Relaxed structures: amorphous SiO2/HfO2 with an oxide layer of 75% Dy and 25% Ga

Each slab has the added oxide between SiO2 below and HfO2 above. Learned potentials melted, quenched and relaxed it. DFT then relaxed only its middle, for up to 12 steps.

A slab (Dy6Ga2Hf24O108Si24), relaxed in r2SCAN:
164
Lattice="10.5 0 0 0 10.5 0 0 0 29" pbc="T T F"
O 5.676 0.878 5.15
O 5.989 3.707 5.282
O 4.788 8.552 5.366
O 7.83 5.786 5.558
O 5.156 6.067 5.913
Si 5.959 2.256 6.032
O -0.001 6.681 6.005
O 2.629 6.923 6.045
Si 5.198 10.013 5.969
Si 6.423 5.077 6.059
Si 4.192 7.309 6.272
O 2.158 2.069 6.427
O 1.403 4.589 6.422
Si 8.938 6.659 6.413
O 8.448 8.192 6.406
O 8.978 0.225 6.641
O 3.774 10.405 6.638
O 7.445 2.252 6.656
Si 1.363 6.176 6.745
O 10.113 2.678 6.948
O 6.44 9.789 6.99
O 4.737 2.256 7.133
Si 1.163 3.161 7.108
Si 3.377 1.341 7.222
Si 8.029 9.513 7.198
Si 8.837 1.728 7.253
O 6.666 4.734 7.652
O 8.926 6.031 7.923
O 4.245 7.67 7.87
O 1.363 6.406 8.373
O 6.693 7.176 8.493
Si 7.486 5.762 8.607
O 2.813 1.052 8.72
O 1.645 3.34 8.664
O 8.263 9.516 8.809
O 8.643 1.626 8.861
Si 5.213 7.354 9.11
Si 8.896 0.221 9.718
Si 2.352 2.269 9.697
Si 1.473 7.054 9.808
O 1.539 8.572 10.026
O 5.188 8.727 9.999
O 10.433 10.383 10
O 7.57 5.272 10.114
O 4.622 6.231 10.123
O 3.624 3.124 10.203
O 5.6 1.442 10.798
O 1.563 1.457 10.838
Si 1.403 10.243 10.886
O 1.435 6.005 10.984
O 7.997 0.32 11.056
O 3.126 10.029 11.173
Si 4.693 2.687 11.339
Si 4.501 9.258 11.377
O 5.774 3.888 11.518
Si 7.079 4.837 11.613
Si 6.644 0.725 11.827
Si 4.704 6.36 11.766
O 6.262 6.185 12.258
O 4.322 7.865 12.285
O 0.856 9.799 12.346
O 5.723 9.912 12.303
O 8.346 4.331 12.388
O 3.574 5.413 12.377
Si 1.952 5.407 12.474
O 3.87 2.318 12.652
O 1.489 3.882 12.72
O 7.029 1.678 13.043
O 8.926 9.082 13.187
Dy 9.97 3.266 13.405
Si 10.161 10.103 13.418
O 9.956 1.16 13.629
O 1.302 6.345 13.606
Dy 9.841 7.379 14.182
Hf 2.894 2.728 14.346
Dy 6.185 8.101 14.34
Ga 6.62 2.625 14.505
O 9.772 4.96 14.738
O 0.287 9.437 14.851
O 4.83 2.603 15.037
O 6.883 4.364 15.008
O 3.129 4.624 15.039
O 7.866 7.03 14.988
O 2.647 0.988 15.411
O 1.008 3.202 15.362
O 6.653 9.772 15.528
Hf 1.294 5.332 15.61
O 4.972 7.012 15.79
Ga 1.089 0.181 15.997
O 7.307 1.788 15.962
Hf 8.232 5.377 16.08
Dy 4.949 4.635 16.316
O 10.216 6.731 16.279
O 2.208 7.148 16.315
Dy 5.036 0.876 16.478
Hf 8.08 0.091 16.674
O 10.035 0.999 16.69
Hf 3.973 7.614 17.42
Dy 0.334 2.864 17.529
O 6.733 5.415 17.503
O 4.299 9.607 17.516
O 1.556 9.728 17.55
O 4.286 2.785 17.553
O 9.218 4.314 17.595
O 1.598 4.726 17.557
Hf 0.746 7.846 17.599
O 9.167 8.979 17.649
O 6.659 0.363 18.029
O 4.189 5.632 18.294
O 1.973 1.847 18.728
O 2.314 7.272 18.826
Si 3.535 2.437 18.933
O 5.507 7.78 18.861
O 10.307 6.75 19.092
Hf 6.036 5.849 19.343
Hf 2.156 5.353 19.36
Hf 5.505 9.813 19.356
O 4.142 1.054 19.497
Hf 9.085 5.09 19.48
Hf 9.011 8.424 19.53
Hf 2.161 10.349 19.462
O 7.847 6.754 19.583
O 3.504 3.761 19.9
O 0.389 4.152 19.896
O 0.397 9.309 19.929
O 7.3 4.242 19.966
O 3.643 9.194 20.054
O 7.344 9.331 20.052
O 2.069 0.063 21.619
O 5.569 0.066 21.62
O 9.062 0.068 21.62
O 2.071 5.313 21.618
O 5.568 5.316 21.618
O 9.062 5.317 21.619
O 2.074 2.787 21.81
O 5.574 2.789 21.816
O 9.073 2.791 21.816
O 2.075 8.037 21.812
O 5.575 8.04 21.816
O 9.073 8.041 21.816
Hf 0.324 3.903 22.103
Hf 3.824 3.904 22.103
Hf 7.322 3.907 22.105
Hf 0.324 9.153 22.103
Hf 3.825 9.154 22.104
Hf 7.323 9.157 22.107
Hf 2.074 1.318 23.203
Hf 5.574 1.319 23.206
Hf 9.073 1.321 23.205
Hf 2.074 6.567 23.201
Hf 5.574 6.567 23.205
Hf 9.073 6.57 23.204
O 0.321 0.024 23.573
O 3.824 0.024 23.575
O 7.319 0.028 23.58
O 0.326 2.465 23.629
O 3.822 2.466 23.63
O 7.325 2.469 23.631
O 0.321 5.274 23.571
O 3.824 5.273 23.574
O 7.319 5.277 23.578
O 0.326 7.715 23.629
O 3.823 7.715 23.63
O 7.325 7.718 23.632

A slab (Dy6Ga2Hf24O108Si24), relaxed in r2SCAN:
164
Lattice="10.5 0 0 0 10.5 0 0 0 29" pbc="T T F"
O 8.543 4.627 5.241
O 1.223 1.496 5.272
O 0.797 4.043 5.265
O 10.306 6.548 5.263
O 5.775 4.204 5.502
O 3.434 2.932 5.557
O 0.224 9.252 5.601
Si 10.056 5 5.746
Si 1.808 2.898 5.881
Si 1.114 0.074 6.054
Si 7.151 4.893 6.065
O 6.842 6.506 6.097
O 2.092 7.518 6.093
Si 0.482 7.724 6.145
O 2.669 10.062 6.107
O 4.549 8.046 6.403
Si 4.738 3.371 6.459
Si 3.081 8.616 6.741
Si 5.918 7.465 7.034
O 5.706 2.26 7.23
O 0.391 0.531 7.422
O 10.038 4.964 7.377
O 1.788 3.089 7.519
O 7.397 4.171 7.512
O 6.677 8.809 7.516
O 8.363 1.619 7.607
O 4.088 4.281 7.656
O 0.072 7.45 7.721
Si 7.131 2.637 7.996
Si 9.507 0.617 8.229
O 5.611 6.534 8.327
O 2.691 8.867 8.306
O 8.942 9.605 8.334
Si 2.647 4.184 8.391
O 1.87 5.605 8.381
Si 0.286 5.98 8.401
Si 7.537 9.067 8.862
O 7.069 2.689 9.602
O 9.82 1.227 9.684
O 7.52 7.725 9.746
Si 6.41 6.505 9.809
Si 2.93 9.231 9.829
O 6.953 10.243 9.839
O 2.579 3.562 9.873
O 10.093 5.926 9.868
O 4.494 9.588 10.033
O 1.933 10.403 10.249
O 7.456 5.317 10.302
O 4.961 4.129 10.464
O 2.672 7.901 10.722
Si 5.63 10.455 10.734
O 5.157 1.525 10.761
Si 6.031 2.967 10.787
O 9.466 3.558 10.924
Si 9.022 5.121 10.871
O 5.25 6.862 10.888
Si 9.828 1.966 11.121
Si 3.449 4.059 11.139
O 2.981 5.557 11.482
Si 3.754 6.966 11.537
Si 1.586 0.263 11.819
O 0.818 1.712 11.766
O 8.753 1.274 12.103
O 6.445 3.086 12.333
O 9.238 5.828 12.297
O 5.885 10.171 12.33
O 3.409 3.188 12.449
O 0.579 9.643 12.399
Dy 0.012 7.63 12.483
O 3.014 0.131 12.597
O 3.761 7.481 13.034
Dy 4.631 1.646 13.077
Dy 7.851 10.388 13.306
O 8.715 8.358 13.513
O 6.959 6.022 14.073
Dy 7.069 3.929 14.333
Dy 3.854 9.13 14.307
O 6.828 1.532 14.55
O 0.23 7.01 14.608
Hf 8.508 6.754 14.813
O 3.793 0.808 14.876
O 8.739 4.647 15.608
O 4.892 7.217 15.636
O 5.278 4.218 15.666
O 2.231 8.567 15.719
O 5.643 9.826 15.676
Ga 4.076 5.612 15.771
Si 1.312 7.201 15.789
O 2.239 5.858 15.852
O 2.594 2.795 16.03
Ga 6.384 1.04 16.233
Si 3.424 1.488 16.239
O 7.95 7.986 16.361
Hf 5.818 8.348 16.913
O 4.812 1.862 17.099
O 0.588 7.604 17.238
O 7.205 2.624 17.264
O 2.96 0.359 17.35
O 0.011 2.548 17.417
O 7.378 0.077 17.518
Hf 8.976 3.89 17.545
Dy 1.783 3.966 17.56
O 0.011 5.196 17.637
O 3.886 5.111 17.69
Hf 5.618 3.934 17.796
O 7.201 5.176 17.756
O 0.129 10.156 17.827
Hf 1.997 9.113 17.934
Hf 8.815 9.161 17.988
O 4.008 8.12 18.051
O 6.788 8.162 18.67
Hf 0.206 1.358 19.053
O 2.07 2.389 19.11
Hf 3.794 1.218 19.22
Hf 7.198 1.343 19.21
Hf 0.269 6.44 19.175
Hf 3.615 6.491 19.24
O 9.172 7.667 19.228
O 8.896 2.453 19.287
Hf 7.407 6.42 19.314
O 5.455 2.663 19.373
O 1.901 7.71 19.403
O 5.443 0.077 19.649
O 1.999 5.215 19.603
O 5.484 5.514 19.641
O 2.095 10.377 19.65
O 9.031 5.167 19.686
O 8.821 10.412 19.652
O 0.221 1.133 21.319
O 3.728 1.129 21.314
O 7.233 1.13 21.314
O 0.231 6.385 21.328
O 3.737 6.384 21.319
O 7.232 6.383 21.323
O 0.229 3.859 21.517
O 3.732 3.856 21.505
O 7.231 3.855 21.514
O 0.227 9.105 21.52
O 3.728 9.104 21.513
O 7.231 9.102 21.515
Hf 1.982 4.975 21.803
Hf 5.482 4.973 21.802
Hf 8.979 4.974 21.809
Hf 1.977 10.222 21.802
Hf 5.48 10.218 21.796
Hf 8.977 10.222 21.803
Hf 0.228 2.386 22.903
Hf 3.73 2.387 22.895
Hf 7.228 2.382 22.9
Hf 0.229 7.638 22.913
Hf 3.73 7.635 22.906
Hf 7.229 7.635 22.91
O 1.977 1.095 23.27
O 5.48 1.091 23.265
O 8.975 1.091 23.276
O 1.983 3.535 23.325
O 5.476 3.532 23.326
O 8.977 3.534 23.333
O 1.988 6.343 23.278
O 5.481 6.34 23.279
O 8.978 6.342 23.285
O 1.979 8.786 23.333
O 5.479 8.784 23.329
O 8.977 8.786 23.337

A slab (Dy6Ga2Hf24O108Si24), relaxed in r2SCAN:
164
Lattice="10.5 0 0 0 10.5 0 0 0 29" pbc="T T F"
O 5.078 5.465 5.204
O 4.267 8.167 5.15
O 4.216 2.88 5.279
O 3.462 0.288 5.393
O 9.48 2.924 5.59
O 6.843 3.628 5.643
O 1.594 2.156 5.673
Si 5.203 6.975 5.829
O 1.657 8.867 5.789
Si 3.172 1.799 5.949
Si 5.261 3.991 5.904
O 6.788 7.422 5.932
Si 3.259 9.254 5.901
O 10.28 0.239 6.026
O 8.656 5.58 6.113
Si 0.085 1.847 6.222
Si 8.335 3.964 6.217
O 9.494 8.159 6.162
Si 0.212 9.227 6.513
Si 8.275 7.118 6.593
O 4.516 6.729 7.269
O 4.916 3.97 7.516
O 3.715 9.208 7.471
O 3.427 1.845 7.561
O 0.013 2.103 7.823
O 8.313 3.641 7.798
O 0.502 9.185 8.131
O 8.092 7.309 8.214
Si 3.869 7.798 8.269
Si 4.4 2.756 8.489
Si 9.313 2.744 8.691
O 2.362 7.375 8.697
O 5.733 1.923 8.884
O 8.364 1.58 9.298
Si 1.091 8.2 9.281
O 10.379 7.17 9.639
O 4.714 7.78 9.629
Si 8.787 7.501 9.666
O 3.587 3.054 9.859
O 10 3.596 9.91
Si 6.878 1.673 9.984
O 8.666 9.015 10.266
O 6.643 0.181 10.636
O 1.545 9.04 10.597
O 7.98 6.518 10.678
O 3.309 0.499 10.767
Si 3.011 2.072 11.035
O 1.391 2.161 11.066
O 6.863 2.767 11.144
O 2.896 6.318 11.122
Si 4.203 7.276 11.082
Si 0.233 3.262 11.317
Si 7.694 9.712 11.376
Si 2.647 9.739 11.575
O 5.416 6.405 11.698
Si 6.975 6.852 11.898
O 3.895 8.669 11.864
O 1.063 4.497 12.041
O 6.943 8.466 12.107
O 3.665 2.533 12.437
Si 2.19 5.633 12.422
O 8.441 0.081 12.541
O 9.683 2.807 12.462
Dy 7.484 2.159 13.039
O 1.261 6.772 13.127
O 2.258 10.079 13.082
O 7.329 6 13.199
O 3.308 5.119 13.431
O 5.486 0.948 13.601
Si 4.53 2.275 13.789
O 5.636 3.454 14.114
Dy 4.223 9.638 14.229
Dy 9.872 10.174 14.199
O 4.795 7.632 14.311
Hf 5.037 5.744 14.356
Dy 10.432 3.484 14.48
Si 0.69 6.865 14.636
O 0.625 1.291 14.731
O 9.889 5.846 14.745
Ga 8.114 6.451 14.817
O 0.34 8.431 14.923
O 8.462 2.916 14.983
O 7.865 8.225 15.028
O 3.55 2.012 15.054
O 6.796 5.588 15.653
O 1.785 6.623 15.786
O 8.659 10.352 16.002
O 4.325 5.438 16.135
O 2.875 9.848 16.098
Hf 1.975 1.482 16.175
Dy 6.816 3.544 16.243
Si 7.499 9.22 16.256
O 0.942 3.2 16.429
Ga 1.749 8.368 16.428
O 5.893 9.608 16.408
O 5.999 2.02 17.725
O 8.015 8.629 17.746
O 0.688 0.823 17.767
O 8.207 4.22 17.807
O 0.505 8.482 17.784
Hf 4.134 6.141 17.922
O 3.021 7.966 17.882
O 3.316 1.256 18.003
Dy 9.832 2.804 17.956
Hf 4.425 9.599 18.012
O 8.557 1.106 18.22
O 3.011 4.432 18.19
Hf 9.684 9.928 18.349
O 5.582 4.812 18.475
O 5.412 7.732 18.509
Hf 4.48 2.978 18.661
O 5.878 10.096 19.326
Hf 7.062 1.266 19.523
O 0.761 2.908 19.533
O 0.632 6.3 19.516
Hf 1.657 8.044 19.55
Hf 7.063 8.224 19.542
Hf 1.857 1.043 19.556
Hf 7.274 4.509 19.559
Hf 1.728 4.696 19.698
O 3.159 9.789 19.818
O 0.573 9.876 19.899
O 3.172 6.357 20.008
O 7.911 6.41 19.95
O 8.389 9.775 20.038
O 5.881 2.861 20.094
O 8.456 2.893 20.076
O 3.168 2.714 20.154
O 1.974 1.1 21.698
O 7.224 1.097 21.699
O 1.974 4.598 21.7
O 7.222 4.599 21.7
O 1.974 8.099 21.698
O 7.225 8.095 21.698
O 4.502 1.1 21.899
O 9.754 1.096 21.898
O 4.502 4.602 21.899
O 9.752 4.594 21.899
O 4.503 8.1 21.897
O 9.753 8.097 21.896
Hf 8.641 2.845 22.184
Hf 3.392 2.85 22.183
Hf 8.642 6.346 22.183
Hf 3.391 6.351 22.184
Hf 3.392 9.849 22.183
Hf 8.643 9.848 22.183
Hf 0.73 1.095 23.286
Hf 5.977 1.098 23.286
Hf 0.728 4.594 23.286
Hf 5.977 4.599 23.287
Hf 0.727 8.095 23.285
Hf 5.979 8.098 23.285
O 2.026 2.847 23.656
O 7.272 2.847 23.655
O 10.084 2.844 23.711
O 4.832 2.851 23.712
O 2.026 6.349 23.657
O 10.085 6.346 23.708
O 4.835 6.352 23.71
O 7.276 6.35 23.658
O 2.026 9.847 23.656
O 4.834 9.848 23.71
O 10.084 9.845 23.71
O 7.274 9.85 23.655

A slab (Dy6Ga2Hf24O108Si24), relaxed in r2SCAN:
164
Lattice="10.5 0 0 0 10.5 0 0 0 29" pbc="T T F"
O 6.141 0.869 5.288
O 4.824 8.987 5.409
O 6.362 3.542 5.515
O 5.346 5.989 5.467
O 8.602 1.873 5.575
O 3.577 0.885 5.909
Si 7.016 2.098 5.915
Si 4.957 0.007 6.017
O 0.947 1.643 6.049
O 10.083 3.88 6.038
O 1.465 5.712 6.143
O 9.335 6.486 6.099
Si 5.143 7.518 6.077
Si 9.977 2.309 6.384
Si 5.979 4.816 6.445
Si 10.425 5.354 6.595
O 6.708 7.78 6.557
Si 2.174 0.802 6.729
O 1.809 9.721 6.701
O 3.753 7.246 6.94
Si 7.979 6.825 6.975
O 7.331 5.355 7.164
Si 2.366 6.455 7.294
O 6.782 2.084 7.528
O 5.356 10.391 7.614
O 5.014 4.557 7.725
O 1.222 7.476 7.839
O 9.706 1.882 7.931
Si 1.21 9.049 8.049
O 10.347 5.186 8.21
O 2.41 1.189 8.325
O 8.545 7.534 8.295
O 10.334 9.829 8.324
Si 6.513 0.741 8.385
O 2.702 5.34 8.421
O 7.905 10.429 8.404
Si 9.359 0.531 8.765
Si 4.13 4.897 9.042
O 2.326 9.242 9.203
Si 2.578 0.256 9.672
O 6.305 1.347 9.838
Si 10.346 5.072 9.854
O 4.7 6.141 9.868
Si 8.51 7.471 9.943
O 4.021 3.572 9.953
O 9.402 1.11 10.347
O 9.343 3.809 10.296
O 4.015 0.354 10.359
O 9.68 6.46 10.389
O 7.146 6.713 10.459
O 1.164 4.92 10.742
O 8.61 8.851 10.738
O 1.533 0.428 10.888
Si 5.351 0.894 11.016
Si 5.788 6.186 11.048
Si 9.418 2.538 11.294
Si 4.478 3.648 11.489
O 5.865 4.6 11.59
O 5.079 2.204 11.947
O 6.061 10.315 11.94
O 8.107 2.222 12.235
O 5.16 7.072 12.235
Dy 8.335 10.294 12.276
O 0.15 2.77 12.382
Si 1.494 10.245 12.377
O 3.45 4.117 12.556
O 1.878 8.695 12.591
O 10.467 0.039 12.934
Dy 1.48 4.782 12.855
O 2.4 0.655 13.376
Dy 6.629 3.373 13.616
Si 4.628 6.63 13.715
O 3.008 6.414 13.807
Dy 5.143 10.221 13.925
Hf 0.661 1.669 14.159
Ga 1.859 7.85 14.208
O 5.617 5.489 14.274
O 7.362 9.807 14.321
O 5.618 1.765 14.538
O 0.451 6.715 14.525
O 1.56 3.385 14.643
O 4.826 8.024 14.576
O 9.388 1.936 15.025
O 7.255 3.898 15.588
O 8.616 7.397 15.773
O 2.276 8.811 15.774
O 9.584 5.036 15.935
Si 10.042 6.574 15.887
O 10.178 9.653 15.857
O 1.566 0.922 16.058
Hf 8.176 9.443 16.127
O 4.75 10.289 16.121
Dy 6.787 5.994 16.203
Ga 5.564 1.455 16.351
Hf 8.961 3.229 16.405
Si 1.159 9.886 16.502
Dy 2.329 3.024 16.606
Hf 4.466 8.403 16.583
O 7.217 0.778 16.913
O 4.662 6.333 17.006
O 6.533 8.272 17.034
O 4.478 2.645 17.16
O 0.322 6.969 17.265
O 0.288 3.024 17.44
O 7.859 2.927 18.14
O 1.127 9.538 18.095
O 7.475 5.956 18.32
O 8.542 9.553 18.272
O 2.941 4.376 18.404
O 3.74 8.337 18.41
O 3.882 0.72 18.852
Hf 7.604 0.859 18.922
Hf 4.043 6.041 18.89
Hf 0.596 7.839 19.016
Hf 7.433 7.955 19.076
Hf 4.108 2.765 19.222
Hf 0.233 3.006 19.412
O 5.354 4.522 19.418
Hf 7.478 4.317 19.511
O 6.317 9.787 19.454
O 9.454 4.46 19.747
Hf 4.394 9.643 19.712
O 9.356 1.569 19.81
O 6.012 1.924 19.827
O 2.147 2.27 19.821
O 2.201 6.866 19.774
O 9.289 7.39 19.794
O 5.655 7.191 19.858
O 0.535 3.155 21.458
O 4.028 3.157 21.456
O 7.536 3.154 21.455
O 0.533 8.404 21.453
O 4.028 8.407 21.453
O 7.536 8.405 21.45
O 0.537 0.628 21.648
O 4.036 0.632 21.647
O 7.537 0.63 21.649
O 0.539 5.877 21.649
O 4.036 5.881 21.648
O 7.538 5.879 21.642
Hf 2.286 1.749 21.94
Hf 5.788 1.747 21.939
Hf 9.288 1.746 21.94
Hf 2.286 6.998 21.939
Hf 5.788 6.996 21.934
Hf 9.289 6.996 21.936
Hf 0.537 4.411 23.042
Hf 4.036 4.414 23.039
Hf 7.538 4.413 23.035
Hf 0.536 9.66 23.038
Hf 4.036 9.663 23.037
Hf 7.537 9.659 23.036
O 2.286 3.121 23.412
O 5.786 3.122 23.407
O 9.287 3.119 23.411
O 2.284 8.371 23.408
O 5.787 8.37 23.402
O 9.286 8.368 23.405
O 2.288 0.313 23.467
O 5.787 0.311 23.465
O 9.288 0.309 23.467
O 2.289 5.564 23.469
O 5.79 5.562 23.463
O 9.286 5.562 23.465

A slab (Dy6Ga2Hf24O108Si24), relaxed in r2SCAN:
164
Lattice="10.5 0 0 0 10.5 0 0 0 29" pbc="T T F"
O 1.266 4.502 5.209
O 0.423 7.21 5.318
O 9.204 5.132 5.386
O 2.024 1.841 5.535
O 6.231 4.824 5.574
O 7.524 7.031 5.643
O 1.295 9.807 5.603
O 6.347 9.361 5.724
Si 0.225 5.643 5.774
O 9.134 9.117 5.758
O 3.734 3.728 5.918
Si 2.143 3.384 6.038
Si 7.704 5.474 5.981
Si 0.193 8.676 6.043
O 3.873 10.435 6.126
Si 7.675 8.526 6.205
Si 2.305 0.413 6.268
Si 4.957 4.532 6.603
Si 5.14 9.681 6.8
O 4.251 5.845 7.241
O 0.579 5.734 7.368
O 7.866 5.01 7.529
O 4.654 8.32 7.539
O 1.551 3.405 7.58
O 0.396 8.59 7.634
O 5.615 3.677 7.82
O 7.579 8.41 7.83
O 2.048 0.667 7.852
O 5.914 10.472 8.001
O 7.849 2.363 8.269
Si 7.139 3.821 8.349
Si 4.088 7.032 8.329
Si 1.022 4.642 8.492
O 2.556 7.418 8.679
Si 7.001 9.549 8.824
O 10.292 1.46 9.033
Si 1.189 8.236 8.982
O 2.579 4.828 9.145
O 8.309 10.42 9.147
Si 1.236 0.716 9.26
Si 8.699 1.447 9.341
O 1.296 9.658 9.74
O 4.549 6.498 9.788
O 7.002 4.329 9.868
O 0.182 4.744 9.886
O 0.371 7.296 10.024
O 6.469 8.839 10.144
Si 3.476 5.37 10.373
O 1.886 1.532 10.51
O 8.245 1.898 10.822
Si 0.708 5.974 10.891
O 4.561 4.417 11.118
Si 6.195 4.563 11.231
O 2.279 5.894 11.364
Dy 7.28 7.998 11.876
O 6.834 5.809 12.012
O 0.018 0.469 12.12
Si 1.391 1.295 12.06
Si 7.295 1.804 12.141
O 6.072 0.801 12.205
O 10.36 6.095 12.248
O 6.622 3.346 12.27
O 1.127 2.801 12.733
O 2.493 0.539 12.935
O 8.335 9.414 13.171
O 8.248 1.84 13.459
Ga 9.465 0.383 13.601
Dy 4.418 0.936 13.643
O 6.157 8.121 13.697
Si 10.12 5.898 13.83
O 9.809 4.245 13.997
Dy 7.512 4.48 14.018
Si 0.468 3.016 14.189
O 8.733 6.59 14.218
O 4.183 2.818 14.531
O 5.53 5.593 14.459
O 0.075 1.598 14.85
O 0.847 6.245 14.834
Si 5.574 7.164 14.856
Hf 8.042 8.791 15.096
O 9.912 9.587 15.12
O 1.4 3.744 15.284
O 4.282 7.856 15.512
O 3.605 10.469 15.458
O 6.727 3.469 15.708
Hf 4.805 4.131 15.738
Dy 1.485 10.005 15.663
O 6.709 10.183 15.662
Si 1.615 5.217 15.878
O 6.835 7.264 15.931
O 3.182 5.438 16.024
Ga 5.029 9.657 16.25
Dy 7.005 1.94 17.407
O 1.086 5.584 17.392
O 1.425 8.334 17.377
O 4.733 3.148 17.52
O 8.647 8.39 17.463
O 1.602 0.511 17.631
O 8.912 3.18 17.577
O 5.335 5.738 17.629
Dy 3.475 7.138 17.637
O 4.974 0.548 17.723
O 8.818 0.616 17.701
O 5.29 8.465 17.712
O 1.649 3.01 17.818
O 8.628 5.894 17.816
Hf 6.934 7.096 18.035
Hf 10.265 7.185 18.049
Hf 3.307 1.853 18.189
Hf 10.373 1.938 18.155
O 6.831 3.357 19.136
Hf 8.587 4.418 19.201
Hf 5.123 4.465 19.229
Hf 1.626 9.644 19.237
Hf 8.588 9.816 19.204
Hf 1.618 4.471 19.283
O 3.338 8.646 19.311
Hf 5.203 9.76 19.315
O 3.273 5.809 19.497
O 6.968 8.549 19.485
O 10.344 8.597 19.468
O 3.389 3.281 19.631
O 10.362 3.344 19.627
O 3.311 0.604 19.747
O 6.88 0.572 19.653
O 10.418 0.627 19.724
O 6.837 5.832 19.72
O 10.483 5.917 19.671
O 1.622 4.719 21.36
O 5.126 4.711 21.363
O 8.622 4.714 21.361
O 1.617 9.965 21.36
O 5.124 9.962 21.366
O 8.614 9.965 21.364
O 1.621 7.242 21.546
O 1.623 1.989 21.562
O 5.123 1.986 21.569
O 8.621 1.99 21.564
O 5.12 7.236 21.554
O 8.618 7.239 21.55
Hf 10.37 0.875 21.85
Hf 3.368 6.122 21.844
Hf 6.87 6.12 21.844
Hf 10.369 6.124 21.838
Hf 3.37 0.875 21.856
Hf 6.871 0.873 21.857
Hf 1.623 3.461 22.946
Hf 8.624 3.461 22.948
Hf 1.619 8.706 22.939
Hf 5.121 8.703 22.944
Hf 8.619 8.704 22.942
Hf 5.124 3.458 22.951
O 3.37 4.749 23.316
O 6.874 4.748 23.319
O 10.372 4.75 23.311
O 3.365 9.993 23.318
O 6.868 9.992 23.324
O 10.365 9.995 23.315
O 3.372 2.309 23.383
O 6.874 2.307 23.385
O 10.374 2.309 23.377
O 3.367 7.554 23.37
O 6.869 7.552 23.371
O 10.37 7.554 23.366

A slab (Dy6Ga2Hf24O108Si24), relaxed in r2SCAN:
164
Lattice="10.5 0 0 0 10.5 0 0 0 29" pbc="T T F"
O 4.432 2.27 5.124
O 1.666 3.479 5.241
O 6.175 0.134 5.409
O 7.003 2.709 5.542
O 9.395 3.806 5.468
O 8.606 9.774 5.793
Si 5.783 1.675 5.851
Si 3.135 2.977 5.857
O 7.207 5.324 6.084
O 6.801 7.912 6.066
O 0.163 8.031 6.116
Si 0.353 3.848 6.192
Si 7.929 3.869 6.195
Si 7.053 9.508 6.236
O 0.58 0.2 6.349
O 3.737 4.37 6.422
Si 10.016 9.482 6.532
O 2.503 6.864 6.569
O 0.433 5.36 6.809
O 2.725 1.775 6.862
Si 6.63 6.561 6.971
Si 0.928 6.899 7.022
Si 3.577 5.791 7.168
O 0.365 2.667 7.339
O 5.041 6.431 7.26
Si 1.262 1.297 7.352
O 5.627 1.62 7.486
O 8.175 3.65 7.781
O 6.676 9.743 7.808
O 9.646 9.429 8.101
O 7.392 6.573 8.416
Si 6.426 0.661 8.543
O 2.892 5.455 8.599
O 0.65 7.372 8.577
O 1.536 0.612 8.781
O 7.923 1.244 8.806
Si 8.069 2.816 9.159
Si 10.257 8.534 9.312
O 3.224 8.955 9.453
Si 2.146 10.067 9.826
O 5.689 0.396 9.915
Si 2.186 4.803 9.92
O 0.583 5.046 9.882
O 6.724 3.261 9.961
Si 7.772 6.859 9.96
O 9.332 3.122 10.126
O 2.368 3.17 10.053
O 8.943 7.995 10.101
O 0.76 9.316 10.338
Dy 5.033 9.008 10.523
O 8.511 5.565 10.622
Si 9.797 4.554 10.724
O 6.397 7.213 10.73
O 3.008 0.622 10.779
Si 3.12 2.216 11.136
O 4.548 2.974 11.329
O 2.743 5.438 11.314
Si 6.177 3.108 11.485
O 6.458 4.551 12.245
Dy 4.701 5.793 12.22
O 6.768 1.928 12.35
O 10.11 4.576 12.309
O 4.406 7.983 12.399
O 2.418 2.18 12.616
Dy 1.471 5.142 13.41
O 3.218 10.102 13.35
O 0.693 0.386 13.474
Dy 8.232 5.394 13.549
O 2.096 7.675 13.523
Si 2.241 0.875 13.607
Si 3.516 8.526 13.645
O 3.651 4.686 13.838
O 8.597 0.808 14.01
Ga 7.251 1.992 14.089
Si 9.951 0.223 14.508
O 10.358 6.326 14.565
O 7.754 3.687 14.697
Ga 0.759 7.959 14.726
O 7.054 6.759 14.761
O 9.804 9.111 14.816
O 4.325 8.209 14.998
O 2.479 1.385 15.091
O 0.593 3.778 15.088
O 5.94 1.396 15.237
Si 3.628 4.833 15.48
O 2.292 5.754 15.627
O 5.066 5.385 15.903
O 10.346 0.825 16.022
Hf 5.85 7.497 16.132
Hf 1.25 2.308 16.275
O 3.28 3.488 16.419
Hf 0.346 5.317 16.441
O 1.388 8.495 16.376
Si 6.293 0.696 16.64
O 6.545 9.57 16.607
Dy 7.014 4.248 16.71
O 8.984 5.518 17.052
Dy 9.795 9.222 17.148
O 7.432 1.763 17.274
O 5.026 0.977 17.75
O 6.611 6.249 17.705
O 4.276 7.261 17.707
O 2.05 1.515 17.934
O 0.791 3.898 17.853
O 1.167 6.451 17.97
Hf 2.437 8.009 18.071
Hf 3.818 2.745 18.255
O 5.419 3.953 18.3
O 8.762 7.875 18.609
O 8.711 10.464 18.594
O 8.155 3.869 18.832
O 0.758 9.292 18.775
Hf 8.313 1.932 19.123
Hf 4.947 5.808 19.067
Hf 8.364 5.871 19.059
O 3.218 9.537 19.196
O 3.202 4.234 19.378
Hf 1.518 0.428 19.506
Hf 1.427 5.194 19.488
Hf 4.933 10.464 19.549
O 6.231 9.017 19.635
O 2.965 6.679 19.87
Hf 8.095 9.17 19.891
O 6.664 1.291 20.027
O 3.4 1.449 20.014
O 10.257 1.499 19.976
O 10.149 6.115 20.051
O 6.638 6.378 20.088
O 1.417 0.033 21.638
O 4.918 0.037 21.638
O 8.425 0.033 21.639
O 1.416 5.283 21.639
O 4.915 5.285 21.637
O 8.425 5.284 21.639
O 1.416 2.561 21.834
O 4.913 2.564 21.831
O 8.414 2.561 21.836
O 1.413 7.811 21.838
O 4.913 7.812 21.834
O 8.41 7.81 21.837
Hf 3.164 1.449 22.121
Hf 10.165 1.448 22.122
Hf 6.663 1.451 22.123
Hf 3.162 6.7 22.123
Hf 6.661 6.7 22.125
Hf 10.162 6.698 22.125
Hf 1.416 4.034 23.223
Hf 4.914 4.035 23.222
Hf 8.417 4.035 23.223
Hf 1.414 9.285 23.224
Hf 4.914 9.286 23.223
Hf 8.414 9.284 23.223
O 3.163 0.08 23.594
O 6.666 0.08 23.593
O 10.166 0.078 23.596
O 3.166 2.889 23.648
O 6.662 2.89 23.647
O 10.165 2.888 23.645
O 3.164 5.331 23.596
O 6.665 5.329 23.593
O 10.166 5.329 23.598
O 3.164 8.14 23.649
O 10.161 8.138 23.648
O 6.66 8.139 23.651
